Relaxed crystal structures

Ti(PO4)F (C2/c), relaxed in r2SCAN+rVV10:
{"group": "C2/c", "cell": {"a": 7.35, "b": 6.987, "c": 7.279, "beta": 118.87}, "sites": [["Ti", "4c", 0.25, 0.25, 0], ["P", "4e", 0, 0.1352, 0.25], ["O", "8f", 0.1069, 0.2623, 0.16], ["O", "8f", 0.1618, -0.0072, 0.9239], ["F", "4e", 0, 0.6665, 0.25]]}

TiOF2 (P4/mbm), relaxed in r2SCAN+rVV10:
{"group": "P4/mbm", "cell": {"a": 5.383, "c": 3.66}, "sites": [["Ti", "2a", 0, 0, 0], ["O", "2b", 0, 0, 0.5], ["F", "4g", 0.1942, 0.6942, 0]]}

TiPO3F3 (P-1), relaxed in r2SCAN+rVV10:
{"group": "P-1", "cell": {"a": 7.399, "b": 8.937, "c": 7.338, "alpha": 90.85, "beta": 119, "gamma": 74.62}, "sites": [["Ti", "2i", 0.1562, 0.2095, 0.9633], ["Ti", "2i", 0.663, 0.2076, 0.4491], ["P", "2i", 0.9613, 0.108, 0.2334], ["P", "2i", 0.3908, 0.2766, 0.7079], ["O", "2i", 0.0274, 0.2163, 0.1304], ["O", "2i", 0.8112, 0.2142, 0.3029], ["O", "2i", 0.3069, 0.1804, 0.7956], ["O", "2i", 0.5152, 0.1893, 0.6099], ["O", "2i", 0.1626, 0.0055, 0.4258], ["O", "2i", 0.8421, 0.0079, 0.0741], ["F", "2i", 0.4429, 0.1396, 0.2142], ["F", "2i", 0.88, 0.2685, 0.7013], ["F", "2i", 0.1558, 0.4067, -0.0408], ["F", "2i", 0.5063, 0.4054, 0.3625], ["F", "2i", 0.2032, 0.4126, 0.5491], ["F", "2i", 0.5284, 0.3611, 0.8801]]}

TiPO3F3 (P-1), relaxed in r2SCAN+rVV10:
{"group": "P-1", "cell": {"a": 7.493, "b": 6.324, "c": 10.137, "alpha": 97.49, "beta": 60.82, "gamma": 88.43}, "sites": [["Ti", "2i", -0.0157, 0.7988, 0.2108], ["Ti", "2i", 0.4875, 0.786, 0.203], ["P", "2i", 0.054, 0.2707, 0.1029], ["P", "2i", 0.4056, 0.3209, 0.2928], ["O", "2i", -0.002, 0.1003, 0.2075], ["O", "2i", -0.017, 0.4931, 0.2021], ["O", "2i", 0.4476, 0.0934, 0.2165], ["O", "2i", 0.5206, 0.4732, 0.1867], ["O", "2i", 0.2907, 0.248, 0.0008], ["O", "2i", 0.9546, 0.2393, 0.0024], ["F", "2i", 0.2816, 0.7616, 0.1427], ["F", "2i", 0.6956, 0.8255, 0.2651], ["F", "2i", -0.0858, 0.8365, 0.4061], ["F", "2i", 0.3129, 0.7945, 0.4009], ["F", "2i", 0.1765, 0.3909, 0.3735], ["F", "2i", 0.4548, 0.3387, 0.4228]]}

TiPO3F3 (P21/m), no spin, relaxed in r2SCAN+rVV10:
{"group": "P2_1/m", "cell": {"a": 7.48, "b": 6.35, "c": 9.604, "beta": 98.18}, "sites": [["Ti", "2e", 0.1568, 0.75, 0.1933], ["Ti", "2e", 0.6509, 0.75, 0.1837], ["P", "2e", 0.142, 0.25, 0.0959], ["P", "2e", 0.6688, 0.25, 0.269], ["O", "4f", 0.1628, 0.0532, 0.1891], ["O", "4f", 0.651, 0.0547, 0.1822], ["O", "2e", 0.2941, 0.25, 0.0027], ["O", "2e", 0.9582, 0.25, 0.0033], ["F", "2e", 0.3956, 0.75, 0.1266], ["F", "2e", 0.9137, 0.75, 0.2422], ["F", "2e", 0.2495, 0.75, 0.3725], ["F", "2e", 0.6349, 0.75, 0.3665], ["F", "2e", 0.5319, 0.25, 0.3715], ["F", "2e", 0.8502, 0.25, 0.3638]]}

TiPO3F3 (P-1), no spin, relaxed in r2SCAN+rVV10:
{"group": "P-1", "cell": {"a": 7.386, "b": 9.088, "c": 7.363, "alpha": 100.96, "beta": 118.92, "gamma": 83.75}, "sites": [["Ti", "2i", 0.2408, 0.198, 0.0498], ["Ti", "2i", 0.7468, 0.2016, 0.5351], ["P", "2i", 0.0003, 0.1029, 0.2743], ["P", "2i", 0.4926, 0.2645, 0.8117], ["O", "2i", 0.1094, 0.206, 0.2149], ["O", "2i", 0.8899, 0.2057, 0.3835], ["O", "2i", 0.3865, 0.1712, 0.8766], ["O", "2i", 0.5876, 0.1806, 0.6833], ["O", "2i", 0.1605, 0.0042, 0.4259], ["O", "2i", 0.8423, 0.0084, 0.0749], ["F", "2i", 0.4989, 0.1358, 0.2759], ["F", "2i", -0.0106, 0.255, 0.8092], ["F", "2i", 0.3101, 0.3883, 0.1239], ["F", "2i", 0.6766, 0.3925, 0.5383], ["F", "2i", 0.3416, 0.3847, 0.6959], ["F", "2i", 0.6579, 0.3579, 0.007]]}

TiPO3F3 (P-1), no spin, relaxed in r2SCAN+rVV10:
{"group": "P-1", "cell": {"a": 7.391, "b": 9.474, "c": 7.358, "alpha": 111.44, "beta": 118.84, "gamma": 93.11}, "sites": [["Ti", "2i", 0.3308, 0.2079, 0.1488], ["Ti", "2i", 0.8375, 0.2098, 0.6352], ["P", "2i", 0.0411, 0.1102, 0.3209], ["P", "2i", 0.6041, 0.2699, 0.9327], ["O", "2i", 0.1909, 0.2203, 0.3076], ["O", "2i", 0.9665, 0.2166, 0.4714], ["O", "2i", 0.4814, 0.1715, 0.9773], ["O", "2i", 0.6886, 0.1829, 0.7906], ["O", "2i", 0.1621, 0.0102, 0.4332], ["O", "2i", 0.8463, 0.0063, 0.0767], ["F", "2i", 0.5521, 0.1429, 0.356], ["F", "2i", 0.1132, 0.2666, 0.9208], ["F", "2i", 0.4828, 0.4071, 0.3034], ["F", "2i", 0.8392, 0.4101, 0.7332], ["F", "2i", 0.4627, 0.3621, 0.8188], ["F", "2i", 0.7889, 0.4033, 0.1618]]}

TiPO3F3 (P-1), relaxed in r2SCAN+rVV10:
{"group": "P-1", "cell": {"a": 7.396, "b": 17.695, "c": 7.349, "alpha": 84.72, "beta": 118.97, "gamma": 85.84}, "sites": [["Ti", "2i", 0.0892, 0.3586, 0.9672], ["Ti", "2i", 0.5958, 0.3567, 0.4531], ["Ti", "2i", 0.1682, 0.154, 0.5532], ["Ti", "2i", 0.6743, 0.1536, 0.0379], ["P", "2i", 0.8662, 0.3087, 0.2347], ["P", "2i", 0.34, 0.3902, 0.7093], ["P", "2i", 0.9027, 0.2031, 0.7755], ["P", "2i", 0.4352, 0.1202, 0.3124], ["O", "2i", 0.9593, 0.3614, 0.132], ["O", "2i", 0.7416, 0.361, 0.3033], ["O", "2i", 0.234, 0.3441, 0.7999], ["O", "2i", 0.4452, 0.3464, 0.615], ["O", "2i", 0.0423, 0.2582, 0.4292], ["O", "2i", 0.7226, 0.2602, 0.0771], ["O", "2i", 0.0353, 0.1507, 0.7157], ["O", "2i", 0.8155, 0.1505, 0.8839], ["O", "2i", 0.3087, 0.1667, 0.3804], ["O", "2i", 0.5124, 0.1645, 0.1877], ["O", "2i", 0.0399, 0.2538, 0.9299], ["O", "2i", 0.7235, 0.2511, 0.5779], ["F", "2i", 0.359, 0.324, 0.2187], ["F", "2i", 0.8258, 0.3868, 0.7021], ["F", "2i", 0.1323, 0.4552, 0.9577], ["F", "2i", 0.4816, 0.4531, 0.3647], ["F", "2i", 0.1836, 0.4562, 0.5461], ["F", "2i", 0.4965, 0.4325, 0.8774], ["F", "2i", 0.4113, 0.1868, 0.7795], ["F", "2i", 0.9277, 0.1255, 0.309], ["F", "2i", 0.2754, 0.0565, 0.624], ["F", "2i", 0.6414, 0.0565, 0.0354], ["F", "2i", 0.3109, 0.0593, 0.1905], ["F", "2i", 0.6202, 0.0717, 0.505]]}

TiF4 (Pmmn), relaxed in r2SCAN+rVV10:
{"group": "Pmmn", "origin": 2, "cell": {"a": 12.876, "b": 3.86, "c": 8.81}, "sites": [["Ti", "2a", 0.25, 0.25, 0.1726], ["Ti", "4f", 0.401, 0.25, 0.7897], ["F", "2a", 0.25, 0.25, 0.7424], ["F", "4f", 0.347, 0.25, -0.0009], ["F", "4f", 0.3537, 0.25, 0.2999], ["F", "4f", 0.5262, 0.25, 0.8666], ["F", "4f", 0.4313, 0.25, 0.5977], ["F", "2b", 0.25, 0.75, 0.1529], ["F", "4f", 0.6123, 0.25, 0.2013]]}

TiF4 (P21/m), no spin, relaxed in r2SCAN+rVV10:
{"group": "P2_1/m", "cell": {"a": 13.959, "b": 3.859, "c": 9.497, "beta": 53.17}, "sites": [["Ti", "2e", 0.1488, 0.25, 0.2186], ["Ti", "2e", 0.469, 0.25, 0.7753], ["Ti", "2e", 0.1893, 0.25, 0.777], ["F", "2e", 0.345, 0.25, 0.735], ["F", "2e", 0.3245, 0.25, 1.0198], ["F", "2e", 0.1375, 0.25, 1.0223], ["F", "2e", 0.1874, 0.25, 0.3613], ["F", "2e", -0.007, 0.25, 0.3726], ["F", "2e", 0.5644, 0.25, 0.837], ["F", "2e", 0.0398, 0.25, 0.853], ["F", "2e", 0.5723, 0.25, 0.5461], ["F", "2e", 0.2607, 0.25, 0.5518], ["F", "2e", 0.1596, 0.75, 0.193], ["F", "2e", 0.4535, 0.75, 0.7883], ["F", "2e", 0.1934, 0.75, 0.7912]]}

TiPO3F3 (P21/c), relaxed in r2SCAN+rVV10:
{"group": "P2_1/c", "cell": {"a": 6.696, "b": 7.41, "c": 9.465, "beta": 64.48}, "sites": [["Ti", "4e", 0.9915, 0.369, 0.2611], ["P", "4e", 0.2781, 0.116, 0.3863], ["O", "4e", 0.1874, 0.2867, 0.3448], ["O", "4e", 0.1871, 0.9486, 0.3422], ["O", "4e", 0.2489, 0.1157, 0.5533], ["F", "4e", 0.9699, 0.1165, 0.1994], ["F", "4e", 0.5277, 0.1169, 0.2825], ["F", "4e", 0.7524, 0.3359, 0.438]]}

TiPO3F3 (Pca21), relaxed in r2SCAN+rVV10:
{"group": "Pca2_1", "cell": {"a": 7.427, "b": 6.432, "c": 9.622}, "sites": [["Ti", "4a", 0.402, 1.0094, 0.994], ["P", "4a", 0.1406, 0.2689, 0.2057], ["O", "4a", 0.3107, 0.197, 0.1338], ["O", "4a", 0.9718, 0.1853, 0.1358], ["O", "4a", 0.1448, 0.2294, 0.3609], ["F", "4a", 0.149, 0.903, 0.9958], ["F", "4a", 0.1342, 0.5056, 0.1884], ["F", "4a", 0.4318, 0.8299, 0.8569]]}

TiPO3F3 (R3), relaxed in r2SCAN+rVV10:
{"group": "R3", "cell": {"a": 8.644, "c": 17.709}, "sites": [["Ti", "9b", 0.254, 0.0003, 0], ["P", "3a", 0, 0, 0.127], ["P", "3a", 0, 0, 0.3831], ["P", "3a", 0, 0, 0.7166], ["O", "9b", 0.1679, -0.0001, 0.1023], ["O", "9b", 0.4858, 0.186, 0.0249], ["O", "9b", 0.3022, 0.8159, 0.0252], ["F", "3a", 0, 0, 0.2136], ["F", "3a", 0, 0, 0.4697], ["F", "3a", 0, 0, 0.8031], ["F", "9b", 0.293, 0.0027, 0.9022], ["F", "9b", 0.1773, 0.178, 0.9797]]}
